Relaxed structures: P-4m2 AlInAs2(100) [zincblende (110)] on C2/m Ga2O3(100)

3 cells of AlInAs2(100) on 4 of Ga2O3(100), with [001] along [001]; the film is strained by −1.6% and −2.1% in the plane and +1.3% along its normal. The learned potential PET-MAD placed the film on the substrate, for up to three pairs of terminations. DFT then relaxed up to 6 Å on each side of the interface, with the rest of the substrate held and the rest of the film rigid, and the same atoms of each slab alone.

The interface (18 Al, 36 As, 64 Ga, 18 In and 96 O atoms), relaxed in r2SCAN+rVV10:
232
Lattice="0 5.807 0 -12.1587 0 0 0 0 60.48" pbc="T T F"
O -10.641 1.219 6.611
O -7.601 1.219 6.611
O -4.562 1.219 6.611
O -1.522 1.219 6.611
O -10.639 4.522 6.629
O -7.599 4.522 6.629
O -4.56 4.522 6.629
O -1.52 4.522 6.629
Ga -9.121 5.777 6.888
Ga -6.081 5.777 6.888
Ga -3.042 5.777 6.888
Ga -0.002 5.777 6.888
Ga -10.639 2.866 7.489
Ga -7.6 2.866 7.489
Ga -4.56 2.866 7.489
Ga -1.52 2.866 7.489
O -9.12 2.854 8.551
O -6.08 2.854 8.551
O -3.04 2.854 8.551
O 0 2.854 8.551
O -9.119 5.8 8.779
O -6.079 5.8 8.779
O -3.04 5.8 8.779
O 0 5.8 8.779
Ga -10.639 5.769 9.793
Ga -7.599 5.769 9.793
Ga -4.559 5.769 9.793
Ga -1.52 5.769 9.793
Ga -9.121 2.958 10.499
Ga -6.081 2.958 10.499
Ga -3.042 2.958 10.499
Ga -0.002 2.958 10.499
O -10.641 4.153 10.634
O -7.601 4.153 10.634
O -4.561 4.153 10.634
O -1.522 4.153 10.634
O -10.64 1.573 10.704
O -7.6 1.573 10.704
O -4.561 1.573 10.704
O -1.521 1.573 10.704
O -9.119 2.749 12.523
O -6.079 2.749 12.523
O -3.04 2.749 12.523
O 0 2.749 12.523
O -9.119 0.141 12.611
O -6.079 0.141 12.611
O -3.04 0.141 12.611
O 0 0.141 12.611
Ga -10.639 1.353 12.691
Ga -7.599 1.353 12.691
Ga -4.559 1.353 12.691
Ga -1.52 1.353 12.691
Ga -9.119 4.341 13.498
Ga -6.079 4.341 13.498
Ga -3.04 4.341 13.498
Ga 0 4.341 13.498
O -10.639 4.299 14.537
O -7.599 4.299 14.537
O -4.559 4.299 14.537
O -1.52 4.299 14.537
O -10.639 1.485 14.621
O -7.599 1.485 14.621
O -4.559 1.485 14.621
O -1.52 1.485 14.621
Ga -9.119 1.442 15.66
Ga -6.079 1.442 15.66
Ga -3.04 1.442 15.66
Ga 0 1.442 15.66
Ga -10.639 4.431 16.467
Ga -7.599 4.431 16.467
Ga -4.559 4.431 16.467
Ga -1.52 4.431 16.467
O -9.119 5.643 16.547
O -6.079 5.643 16.547
O -3.04 5.643 16.547
O 0 5.643 16.547
O -9.119 3.035 16.635
O -6.079 3.035 16.635
O -3.04 3.035 16.635
O 0 3.035 16.635
O -10.639 4.206 18.464
O -7.599 4.206 18.464
O -4.559 4.206 18.464
O -1.52 4.206 18.464
O -10.639 1.599 18.552
O -7.599 1.599 18.552
O -4.559 1.599 18.552
O -1.52 1.599 18.552
Ga -9.119 2.811 18.632
Ga -6.079 2.811 18.632
Ga -3.04 2.811 18.632
Ga 0 2.811 18.632
Ga -10.639 5.799 19.44
Ga -7.599 5.799 19.44
Ga -4.559 5.799 19.44
Ga -1.52 5.799 19.44
O -9.119 5.756 20.479
O -6.079 5.756 20.479
O -3.04 5.756 20.479
O 0 5.756 20.479
O -9.119 2.943 20.562
O -6.079 2.943 20.562
O -3.04 2.943 20.562
O 0 2.943 20.562
Ga -10.639 2.9 21.601
Ga -7.599 2.9 21.601
Ga -4.559 2.9 21.601
Ga -1.52 2.9 21.601
Ga -9.119 0.081 22.409
Ga -6.079 0.081 22.409
Ga -3.04 0.081 22.409
Ga 0 0.081 22.409
O -10.639 1.293 22.489
O -7.599 1.293 22.489
O -4.559 1.293 22.489
O -1.52 1.293 22.489
O -10.639 4.492 22.577
O -7.599 4.492 22.577
O -4.559 4.492 22.577
O -1.52 4.492 22.577
O -9.129 3.035 24.41
O -6.022 3.03 24.417
O -9.129 5.643 24.368
O -6.013 5.66 24.388
O -0.066 5.662 24.413
O -0.056 3.029 24.473
Ga -10.658 4.226 24.513
Ga -7.58 4.213 24.506
O -3.029 5.684 24.493
O -3.032 3.053 24.597
Ga -4.559 4.267 24.593
Ga -1.525 4.269 24.611
Ga -9.138 1.439 25.308
Ga -5.987 1.448 25.344
Ga -0.054 1.441 25.399
Ga -3.026 1.455 25.531
O -7.557 1.428 26.242
O -10.666 1.403 26.337
O -10.678 4.351 26.376
O -7.549 4.351 26.362
O -4.563 1.5 26.559
O -1.499 1.464 26.6
O -4.622 4.341 26.558
O -1.506 4.297 26.628
Ga -9.109 4.28 27.321
Ga -12.065 4.341 27.551
Ga -3.093 4.302 27.568
Ga -6.173 4.398 27.559
O -9.097 2.632 28.036
Ga -7.686 1.383 28.125
O -9.059 0.028 28.245
Ga -10.482 1.346 28.281
O -11.985 0.149 28.433
O -6.195 0.246 28.352
O -3.053 0.102 28.478
Ga -1.445 1.08 28.543
Ga -4.572 1.248 28.555
O -11.628 3.066 28.798
O -6.627 3.095 28.799
O -3.384 3.03 28.858
Al -7.079 2.938 30.568
Al -11.33 3.01 30.594
As -9.254 1.767 30.684
Al -3.254 3.009 30.691
As -1.224 1.773 30.827
As -5.127 1.585 30.914
In -9.252 0.176 32.696
As -7.269 4.309 32.652
As -11.279 4.377 32.662
In -1.166 0.107 32.814
As -3.172 4.338 32.753
In -5.228 0.021 32.934
As -9.27 1.676 34.826
As -1.133 1.71 34.843
Al -3.172 3.026 34.831
Al -11.267 3.073 34.788
Al -7.271 3.055 34.797
As -5.228 1.724 34.868
In -9.264 0.146 36.918
In -5.211 0.146 36.918
In -1.158 0.146 36.918
As -11.29 4.34 36.918
As -7.237 4.34 36.918
As -3.184 4.34 36.918
As -9.264 1.69 39.016
As -5.211 1.69 39.016
As -1.158 1.69 39.016
Al -11.291 3.047 39.016
Al -7.238 3.047 39.016
Al -3.185 3.047 39.016
In -9.264 0.146 41.113
In -5.211 0.146 41.113
In -1.158 0.146 41.113
As -11.29 4.34 41.113
As -7.237 4.34 41.113
As -3.184 4.34 41.113
As -9.264 1.69 43.21
As -5.211 1.69 43.21
As -1.158 1.69 43.21
Al -11.291 3.047 43.21
Al -7.238 3.047 43.21
Al -3.185 3.047 43.21
In -9.264 0.146 45.308
In -5.211 0.146 45.308
In -1.158 0.146 45.308
As -11.29 4.34 45.308
As -7.237 4.34 45.308
As -3.184 4.34 45.308
As -9.264 1.69 47.405
As -5.211 1.69 47.405
As -1.158 1.69 47.405
Al -11.291 3.047 47.405
Al -7.238 3.047 47.405
Al -3.185 3.047 47.405
In -9.26 0.128 49.473
In -5.207 0.128 49.473
In -1.154 0.128 49.473
As -11.287 4.308 49.517
As -7.234 4.308 49.517
As -3.181 4.308 49.517
As -9.264 1.687 51.585
As -5.211 1.687 51.585
As -1.158 1.687 51.585
Al -11.29 3.046 51.667
Al -7.237 3.046 51.667
Al -3.184 3.046 51.667
In -9.266 5.508 53.219
In -5.213 5.508 53.219
In -1.16 5.508 53.219
As -11.292 4.1 53.888
As -7.239 4.1 53.888
As -3.186 4.1 53.888

The strained slab of P-4m2 AlInAs2(100) [zincblende (110)] alone (18 Al, 36 As and 18 In atoms), relaxed in r2SCAN+rVV10:
72
Lattice="0 5.807 0 -12.1587 0 0 0 0 38.4" pbc="T T F"
As -9.259 1.505 7.4
As -5.206 1.505 7.401
As -1.153 1.505 7.4
Al -11.286 2.596 8.187
Al -7.233 2.596 8.187
Al -3.18 2.596 8.187
In -9.258 0.146 9.679
In -5.205 0.146 9.679
In -1.152 0.146 9.679
As -11.285 4.33 9.883
As -7.232 4.33 9.883
As -3.179 4.33 9.883
As -9.258 1.622 11.878
As -5.205 1.622 11.878
As -1.152 1.622 11.878
Al -11.285 2.994 11.953
Al -7.232 2.994 11.953
Al -3.179 2.994 11.953
In -9.258 0.11 14.016
In -5.205 0.11 14.016
In -1.152 0.11 14.016
As -11.284 4.304 14.016
As -7.231 4.304 14.016
As -3.178 4.304 14.016
As -9.258 1.654 16.113
As -5.205 1.654 16.113
As -1.153 1.654 16.113
Al -11.285 3.011 16.114
Al -7.232 3.011 16.114
Al -3.179 3.011 16.114
In -9.258 0.11 18.211
In -5.205 0.11 18.211
In -1.152 0.11 18.211
As -11.284 4.304 18.211
As -7.231 4.304 18.211
As -3.178 4.304 18.211
As -9.258 1.654 20.308
As -5.205 1.654 20.308
As -1.153 1.654 20.308
Al -11.285 3.011 20.308
Al -7.232 3.011 20.308
Al -3.179 3.011 20.308
In -9.258 0.11 22.405
In -5.205 0.11 22.405
In -1.152 0.11 22.405
As -11.284 4.304 22.405
As -7.231 4.304 22.405
As -3.178 4.304 22.405
As -9.258 1.654 24.503
As -5.205 1.654 24.503
As -1.153 1.654 24.503
Al -11.285 3.011 24.503
Al -7.232 3.011 24.503
Al -3.179 3.011 24.503
In -9.254 0.093 26.571
In -5.201 0.093 26.571
In -1.148 0.093 26.571
As -11.281 4.273 26.615
As -7.228 4.273 26.615
As -3.175 4.273 26.615
As -9.258 1.651 28.683
As -5.205 1.651 28.683
As -1.152 1.651 28.683
Al -11.284 3.01 28.765
Al -7.231 3.01 28.765
Al -3.178 3.01 28.765
In -9.26 5.472 30.317
In -5.207 5.472 30.317
In -1.154 5.472 30.317
As -11.286 4.064 30.985
As -7.234 4.064 30.985
As -3.181 4.064 30.985

The interface (18 Al, 36 As, 64 Ga, 18 In and 96 O atoms), relaxed in r2SCAN+rVV10:
232
Lattice="0 5.807 0 -12.1587 0 0 0 0 61.44" pbc="T T F"
O -10.641 1.219 6.846
O -7.601 1.219 6.846
O -4.562 1.219 6.846
O -1.522 1.219 6.846
O -10.639 4.522 6.865
O -7.599 4.522 6.865
O -4.56 4.522 6.865
O -1.52 4.522 6.865
Ga -9.121 5.777 7.123
Ga -6.081 5.777 7.123
Ga -3.042 5.777 7.123
Ga -0.002 5.777 7.123
Ga -10.639 2.866 7.724
Ga -7.6 2.866 7.724
Ga -4.56 2.866 7.724
Ga -1.52 2.866 7.724
O -9.12 2.854 8.786
O -6.08 2.854 8.786
O -3.04 2.854 8.786
O 0 2.854 8.786
O -9.119 5.8 9.014
O -6.079 5.8 9.014
O -3.04 5.8 9.014
O 0 5.8 9.014
Ga -10.639 5.769 10.029
Ga -7.599 5.769 10.029
Ga -4.559 5.769 10.029
Ga -1.52 5.769 10.029
Ga -9.121 2.958 10.735
Ga -6.081 2.958 10.735
Ga -3.042 2.958 10.735
Ga -0.002 2.958 10.735
O -10.64 1.573 10.939
O -7.6 1.573 10.939
O -4.561 1.573 10.939
O -1.521 1.573 10.939
O -10.641 4.153 10.87
O -7.601 4.153 10.87
O -4.561 4.153 10.87
O -1.522 4.153 10.87
O -9.119 0.141 12.846
O -6.079 0.141 12.846
O -3.04 0.141 12.846
O 0 0.141 12.846
O -9.119 2.749 12.758
O -6.079 2.749 12.758
O -3.04 2.749 12.758
O 0 2.749 12.758
Ga -10.639 1.353 12.926
Ga -7.599 1.353 12.926
Ga -4.559 1.353 12.926
Ga -1.52 1.353 12.926
Ga -9.119 4.341 13.734
Ga -6.079 4.341 13.734
Ga -3.04 4.341 13.734
Ga 0 4.341 13.734
O -10.639 4.299 14.773
O -7.599 4.299 14.773
O -4.559 4.299 14.773
O -1.52 4.299 14.773
O -10.639 1.485 14.857
O -7.599 1.485 14.857
O -4.559 1.485 14.857
O -1.52 1.485 14.857
Ga -9.119 1.442 15.895
Ga -6.079 1.442 15.895
Ga -3.04 1.442 15.895
Ga 0 1.442 15.895
Ga -10.639 4.431 16.703
Ga -7.599 4.431 16.703
Ga -4.559 4.431 16.703
Ga -1.52 4.431 16.703
O -9.119 5.643 16.783
O -6.079 5.643 16.783
O -3.04 5.643 16.783
O 0 5.643 16.783
O -9.119 3.035 16.871
O -6.079 3.035 16.871
O -3.04 3.035 16.871
O 0 3.035 16.871
O -10.639 4.206 18.7
O -7.599 4.206 18.7
O -4.559 4.206 18.7
O -1.52 4.206 18.7
O -10.639 1.599 18.788
O -7.599 1.599 18.788
O -4.559 1.599 18.788
O -1.52 1.599 18.788
Ga -9.119 2.811 18.868
Ga -6.079 2.811 18.868
Ga -3.04 2.811 18.868
Ga 0 2.811 18.868
Ga -10.639 5.799 19.675
Ga -7.599 5.799 19.675
Ga -4.559 5.799 19.675
Ga -1.52 5.799 19.675
O -9.119 5.756 20.714
O -6.079 5.756 20.714
O -3.04 5.756 20.714
O 0 5.756 20.714
O -9.119 2.943 20.798
O -6.079 2.943 20.798
O -3.04 2.943 20.798
O 0 2.943 20.798
Ga -10.639 2.9 21.837
Ga -7.599 2.9 21.837
Ga -4.559 2.9 21.837
Ga -1.52 2.9 21.837
Ga -9.119 0.081 22.644
Ga -6.079 0.081 22.644
Ga -3.04 0.081 22.644
Ga 0 0.081 22.644
O -10.639 1.293 22.724
O -7.599 1.293 22.724
O -4.559 1.293 22.724
O -1.52 1.293 22.724
O -10.639 4.492 22.812
O -7.599 4.492 22.812
O -4.559 4.492 22.812
O -1.52 4.492 22.812
O -6.109 5.65 24.614
O -3.013 5.651 24.613
O -12.129 3.056 24.743
O -9.147 3.055 24.748
O -6.107 3.06 24.659
O -3.014 3.062 24.656
O -12.128 5.681 24.668
O -9.148 5.679 24.67
Ga -4.561 4.24 24.766
Ga -10.639 4.281 24.846
Ga -7.619 4.261 24.803
Ga -1.501 4.261 24.801
Ga -6.121 1.454 25.525
Ga -2.999 1.456 25.521
Ga -12.118 1.463 25.661
Ga -9.153 1.461 25.666
O -4.559 1.426 26.464
O -7.598 1.45 26.625
O -1.518 1.46 26.614
O -7.618 4.356 26.728
O -4.561 4.352 26.652
O -1.503 4.366 26.721
O -10.637 1.482 26.779
O -10.643 4.362 26.835
Ga -6.062 4.319 27.709
Ga -3.057 4.325 27.704
Ga -9.089 4.358 27.833
Ga -0.039 4.379 27.835
Ga -4.557 1.393 28.336
Ga -1.608 1.423 28.535
O -6.014 0.131 28.582
O -3.093 0.138 28.574
Ga -7.507 1.403 28.552
O -6.003 2.705 28.602
O -3.118 2.71 28.592
O -9.038 0.179 28.732
O -0.075 0.206 28.722
Ga -10.624 1.326 28.756
O -8.976 2.832 28.918
O -0.182 2.867 28.931
As -2.513 1.48 31.249
As -10.666 1.521 31.292
As -6.665 1.481 31.251
In -8.657 3.066 31.324
In -0.518 3.071 31.296
In -4.587 2.93 31.584
As -8.651 4.773 33.295
As -4.587 4.842 33.324
As -0.527 4.77 33.282
Al -10.67 0.301 33.38
Al -6.662 0.353 33.385
Al -2.514 0.357 33.383
In -8.646 3.227 35.414
In -4.587 3.247 35.417
In -0.532 3.232 35.409
As -10.67 1.609 35.453
As -6.613 1.625 35.474
As -2.562 1.625 35.474
Al -10.668 0.309 37.535
Al -6.615 0.309 37.535
Al -2.562 0.309 37.535
As -8.642 4.759 37.535
As -4.589 4.759 37.535
As -0.536 4.759 37.535
As -10.668 1.602 39.632
As -6.615 1.602 39.632
As -2.562 1.602 39.632
In -8.641 3.215 39.632
In -4.588 3.215 39.632
In -0.535 3.215 39.632
Al -10.668 0.309 41.73
Al -6.615 0.309 41.73
Al -2.562 0.309 41.73
As -8.642 4.759 41.73
As -4.589 4.759 41.73
As -0.536 4.759 41.73
As -10.668 1.602 43.827
As -6.615 1.602 43.827
As -2.562 1.602 43.827
In -8.641 3.215 43.827
In -4.588 3.215 43.827
In -0.535 3.215 43.827
Al -10.668 0.309 45.924
Al -6.615 0.309 45.924
Al -2.562 0.309 45.924
As -8.642 4.759 45.924
As -4.589 4.759 45.924
As -0.536 4.759 45.924
As -10.668 1.602 48.021
As -6.615 1.602 48.021
As -2.562 1.602 48.021
In -8.641 3.215 48.022
In -4.588 3.215 48.022
In -0.535 3.215 48.022
Al -10.669 0.289 50.085
Al -6.616 0.289 50.085
Al -2.563 0.289 50.085
As -8.642 4.731 50.15
As -4.589 4.731 50.15
As -0.536 4.731 50.15
As -10.667 1.623 52.148
As -6.614 1.623 52.148
As -2.562 1.623 52.148
In -8.64 3.252 52.35
In -4.587 3.252 52.35
In -0.534 3.252 52.35
Al -10.671 5.709 53.852
Al -6.618 5.709 53.852
Al -2.565 5.709 53.852
As -8.645 4.615 54.623
As -4.592 4.615 54.623
As -0.539 4.615 54.623

The strained slab of P-4m2 AlInAs2(100) [zincblende (110)] alone (18 Al, 36 As and 18 In atoms), relaxed in r2SCAN+rVV10:
72
Lattice="0 5.807 0 -12.1587 0 0 0 0 38.4" pbc="T T F"
As -10.678 1.365 7.415
As -6.624 1.365 7.415
As -2.571 1.365 7.415
In -8.651 2.773 8.083
In -4.598 2.773 8.082
In -0.545 2.773 8.082
Al -10.675 0.311 9.635
Al -6.622 0.311 9.635
Al -2.569 0.311 9.635
As -8.649 4.758 9.717
As -4.596 4.758 9.717
As -0.543 4.758 9.717
As -10.671 1.573 11.785
As -6.619 1.573 11.785
As -2.566 1.573 11.785
In -8.645 3.2 11.828
In -4.592 3.2 11.828
In -0.539 3.2 11.828
Al -10.675 0.311 13.897
Al -6.622 0.311 13.897
Al -2.57 0.311 13.897
As -8.649 4.761 13.897
As -4.596 4.761 13.897
As -0.543 4.761 13.897
As -10.675 1.605 15.994
As -6.622 1.605 15.994
As -2.569 1.605 15.994
In -8.649 3.217 15.995
In -4.596 3.217 15.995
In -0.543 3.217 15.995
Al -10.675 0.311 18.092
Al -6.622 0.311 18.092
Al -2.57 0.311 18.092
As -8.649 4.761 18.092
As -4.596 4.761 18.092
As -0.543 4.761 18.092
As -10.675 1.605 20.189
As -6.622 1.605 20.189
As -2.569 1.605 20.189
In -8.649 3.217 20.189
In -4.596 3.217 20.189
In -0.543 3.217 20.189
Al -10.675 0.311 22.286
Al -6.622 0.311 22.286
Al -2.57 0.311 22.286
As -8.649 4.761 22.286
As -4.596 4.761 22.286
As -0.543 4.761 22.286
As -10.675 1.605 24.384
As -6.622 1.605 24.384
As -2.569 1.605 24.384
In -8.649 3.217 24.384
In -4.596 3.217 24.384
In -0.543 3.217 24.384
Al -10.676 0.291 26.448
Al -6.623 0.291 26.448
Al -2.57 0.291 26.448
As -8.649 4.733 26.512
As -4.596 4.733 26.512
As -0.544 4.733 26.512
As -10.675 1.626 28.511
As -6.622 1.626 28.511
As -2.569 1.626 28.511
In -8.647 3.255 28.712
In -4.594 3.255 28.712
In -0.541 3.255 28.712
Al -10.678 5.712 30.215
Al -6.625 5.712 30.215
Al -2.573 5.712 30.215
As -8.652 4.618 30.985
As -4.599 4.618 30.985
As -0.546 4.618 30.985
